Relaxed point defects in Lu6Zr21C26 (Fm-3m)

Each is one defect in a periodic cell, named by the atoms that it adds and removes. Nearby atoms may have rearranged, and its site needn't be the most stable one. Unless it was free, the lattice is the bulk crystal's, which may come from another functional.

One C vacancy (C25Lu6Zr21, net moment 1 μB), relaxed in r2SCAN:
52
Lattice="7.1145 0 -7.1145 -7.1145 -7.1145 0 0 7.1145 -7.1145" pbc="T T T"
C 2.389 2.392 -14.213
Zr 2.49 2.367 -11.862
C 4.73 2.368 -11.861
Zr 4.754 4.753 -11.857
C 0 -2.388 -11.837
Lu 0 -0.041 -11.77
C 2.389 0.016 -11.837
C 0 -4.723 -9.502
C -2.366 -2.373 -9.488
Zr 0 -2.371 -9.486
C 2.366 -2.373 -9.488
Zr -2.368 0.005 -9.487
C 0 0.017 -9.461
Zr 2.368 0.005 -9.487
C -2.357 2.367 -9.501
C 2.357 2.367 -9.501
Zr 4.754 2.372 -9.476
Zr 2.366 4.732 -9.497
Zr 0 2.359 -9.386
Lu 0 -4.655 -7.156
C -2.389 -4.723 -7.098
Zr -2.368 -2.373 -7.11
Zr 2.368 -2.373 -7.11
C 0 -2.346 -7.097
Lu -4.649 0 -7.114
C -2.338 0.003 -7.111
Zr 0 -0.002 -7.117
C 2.338 0.003 -7.111
Lu 4.649 0 -7.114
C 0 2.339 -7.139
Zr -2.364 2.365 -7.113
Zr 2.364 2.365 -7.113
C -2.387 4.724 -7.113
Lu 0 4.662 -7.113
C 2.387 4.724 -7.113
Zr 0 -2.272 -4.756
C 0 -0.025 -4.776
C -2.389 -7.098 -4.723
C -4.73 -4.746 -4.746
Zr -2.49 -4.747 -4.747
Zr -4.754 -2.362 -4.742
C -2.357 -2.386 -4.747
C 2.357 -2.386 -4.747
Zr -2.364 0.001 -4.749
Zr 2.364 0.001 -4.749
Zr 0 2.378 -4.736
Lu 0 0.001 -2.452
Zr -4.754 -4.742 -2.362
Zr -2.366 -2.382 -2.382
C 0 -2.42 -2.42
C -2.387 0.001 -2.39
C 2.387 0.001 -2.39
